Relaxed surfaces of CdMg4GaHg2 (I4/mcm)

Miller indices refer to the conventional cell with roughly a = 10.9 Å, c = 5.5 Å. A slab's termination, or an adsorbate's site, needn't be the most stable one. Unless it was free, the lattice is the bulk crystal's, which may come from another functional.

A (101) slab (6 Cd, 6 Ga, 12 Hg and 24 Mg atoms), relaxed in r2SCAN:
48
Lattice="8.2301 0 0 0.9418 8.1761 0 0 0 28.5235" pbc="T T F"
Mg 1.712 4.752 7.682
Hg 6.314 0.833 7.81
Cd 7.218 6.112 7.823
Ga 2.155 2.074 8.108
Mg 4.766 3.253 8.083
Hg 4.083 6.1 8.202
Mg 1.731 7.796 8.283
Mg 7.799 2.953 8.988
Mg 3.894 0.378 9.56
Cd 5.876 5.359 10.368
Hg 8.822 5.417 10.398
Mg 2.817 3.626 10.546
Ga 1.303 1.229 10.558
Mg 7.888 8.15 10.798
Hg 5.432 2.366 11
Mg 2.918 6.723 11.38
Mg 8.06 3.073 12.218
Hg 5.523 7.337 12.637
Mg 3.067 1.559 12.871
Ga 0.482 0.4 12.977
Cd 5.042 4.456 12.967
Mg 8.161 6.151 13.272
Hg 2.122 4.317 13.461
Mg 6.102 1.254 13.911
Mg 3.07 6.922 14.612
Hg 7.05 3.859 15.063
Mg 1.011 2.025 15.252
Ga 8.69 7.776 15.547
Cd 4.13 3.72 15.557
Mg 6.105 6.617 15.652
Hg 3.649 0.839 15.886
Mg 1.112 5.103 16.306
Mg 6.254 1.453 17.143
Hg 3.74 5.81 17.524
Mg 1.284 0.026 17.725
Mg 6.355 4.55 17.977
Ga 7.869 6.947 17.966
Hg 0.35 2.759 18.126
Cd 3.296 2.817 18.155
Mg 5.278 7.798 18.964
Mg 1.373 5.223 19.535
Mg 7.441 0.38 20.24
Hg 5.088 2.076 20.321
Mg 4.406 4.923 20.44
Ga 7.017 6.102 20.416
Cd 1.954 2.064 20.701
Hg 2.858 7.343 20.713
Mg 7.459 3.425 20.841

A (110) slab (4 Cd, 4 Ga, 8 Hg and 16 Mg atoms), relaxed in r2SCAN with the first 11 atoms held:
32
Lattice="5.5682 0 0 2.7841 7.7449 0 0 0 28.2429" pbc="T T F"
Mg 5.568 2.245 12.142
Mg 5.568 5.499 12.142
Hg 2.784 3.872 12.311
Mg 2.784 1.079 13.308
Mg 2.784 6.666 13.308
Hg 5.568 1.248 14.935
Cd 1.392 3.872 14.935
Cd 4.176 3.872 14.935
Hg 5.568 6.497 14.935
Mg 2.784 1.079 16.562
Mg 2.784 6.666 16.562
Cd 4.188 3.872 7.107
Cd 6.948 3.872 7.107
Hg 2.784 1.245 7.268
Hg 2.784 6.5 7.268
Mg 5.568 1.152 8.7
Mg 5.568 6.593 8.7
Hg 5.568 3.872 9.81
Mg 2.784 2.274 10.028
Mg 2.784 5.471 10.028
Ga 1.392 0 10.986
Ga 4.176 0 10.986
Hg 2.784 3.872 17.587
Mg 5.568 2.281 17.777
Mg 5.568 5.463 17.777
Ga 1.392 0 18.755
Ga 4.176 0 18.755
Mg 2.784 2.242 19.922
Mg 2.784 5.503 19.922
Hg 5.568 3.872 20.366
Mg 5.568 1.028 20.929
Mg 5.568 6.717 20.929

A (211) slab (6 Cd, 6 Ga, 12 Hg and 24 Mg atoms), relaxed in r2SCAN:
48
Lattice="8.2301 0 0 -2.8255 11.0346 0 0 0 25.447" pbc="T T F"
Hg 2.542 9.698 7.437
Mg 5.142 10.856 7.404
Hg 7.004 2.513 8.015
Ga -1.703 8.402 8.054
Cd 4.158 2.67 8.354
Mg 0.95 7.471 8.577
Cd 2.941 5.226 8.738
Mg 5.989 5.637 8.705
Mg 0.075 10.546 8.842
Mg 4.006 8.007 9.37
Mg 1.159 2.092 9.459
Mg 5.875 0.363 9.799
Hg 0.211 4.963 10.032
Ga -2.504 10.225 9.984
Mg -1.041 7.943 10.93
Mg 6.275 3.333 10.964
Hg 1.622 9.285 11.041
Hg 3.605 2.061 11.109
Hg 5.044 6.12 11.527
Cd 2.169 6.404 11.633
Ga 7.771 1.009 11.733
Mg -0.725 10.827 12.143
Mg 4.365 9.197 12.313
Mg 1.154 3.267 12.408
Mg 5.192 0.466 13.039
Mg -0.844 5.57 13.134
Mg 4.246 3.94 13.304
Ga 6.805 2.723 13.714
Cd 1.352 8.363 13.814
Hg -1.523 8.647 13.92
Hg 2.741 1.672 14.338
Hg 1.899 5.482 14.406
Mg 0.071 0.4 14.483
Mg 4.562 6.824 14.518
Hg 3.31 9.804 15.415
Ga 6.025 4.542 15.463
Mg 0.472 3.369 15.648
Mg 5.187 1.64 15.988
Mg -0.485 6.76 16.077
Mg 3.446 4.221 16.605
Mg 5.762 9.13 16.742
Cd 0.58 9.541 16.709
Mg 2.571 7.296 16.87
Cd 2.189 1.063 17.093
Hg 7.573 1.219 17.432
Ga 5.224 6.365 17.393
Mg 6.609 3.911 18.043
Hg 0.979 5.069 18.01

A (301) slab (8 Cd, 8 Ga, 16 Hg and 32 Mg atoms), relaxed in r2SCAN:
64
Lattice="10.953 0 0 5.4765 9.9877 0 0 0 26.5424" pbc="T T F"
Hg 3.782 5.546 7.406
Mg 11.902 5.07 7.865
Mg 13.327 8.161 8.022
Ga 11.136 9.797 8.001
Mg 8.09 1.45 8.125
Cd 5.237 9.425 8.161
Mg 6.405 4.589 8.274
Cd 11.516 2.147 8.506
Hg 9.171 4.212 8.462
Hg 7.296 7.529 8.771
Mg 10.132 7.338 9.077
Mg 3.067 0.288 9.194
Ga 5.445 2.012 9.216
Mg 3.085 3.549 9.515
Mg 4.634 6.827 9.868
Hg 12.764 6.555 10.33
Hg 9.137 0.097 10.506
Cd 10.923 4.087 10.819
Mg 11.799 9.539 10.8
Mg 7.837 2.726 10.948
Ga 5.453 4.26 10.886
Mg 7.921 5.858 11.049
Mg 6.31 9.093 11.361
Hg 1.738 1.962 11.669
Hg 9.126 8.825 11.712
Mg 4.576 1.823 12.11
Mg 3.125 4.884 12.443
Cd 10.88 6.471 12.505
Ga 5.537 6.569 12.474
Mg 14.026 8.099 12.611
Mg 10.11 1.311 12.961
Hg 7.233 1.114 13.287
Hg 9.197 4.218 13.255
Mg 6.319 4.021 13.581
Mg 7.88 7.219 13.931
Cd 11.026 8.848 14.037
Mg 2.351 0.447 14.099
Ga 5.416 8.749 14.068
Mg 11.854 3.508 14.432
Hg 12.78 6.494 14.83
Hg 3.739 3.369 14.873
Mg 4.643 6.226 15.182
Mg 13.985 9.46 15.493
Mg 8.593 2.605 15.594
Ga 10.977 1.071 15.656
Cd 5.506 1.244 15.724
Mg 10.106 5.78 15.742
Hg 7.292 5.234 16.037
Hg 9.142 8.763 16.213
Mg 6.319 8.492 16.674
Mg 2.391 1.782 17.028
Ga 10.985 3.319 17.327
Mg 13.362 5.044 17.348
Mg 11.773 7.981 17.466
Hg 14.61 7.79 17.771
Cd 4.913 3.184 18.036
Hg 7.258 1.119 18.081
Mg 10.024 0.742 18.268
Mg 8.339 3.881 18.418
Cd 5.716 5.893 18.382
Ga 10.77 5.522 18.541
Mg 8.579 7.158 18.521
Mg 4.527 0.261 18.677
Hg 7.171 9.773 19.136
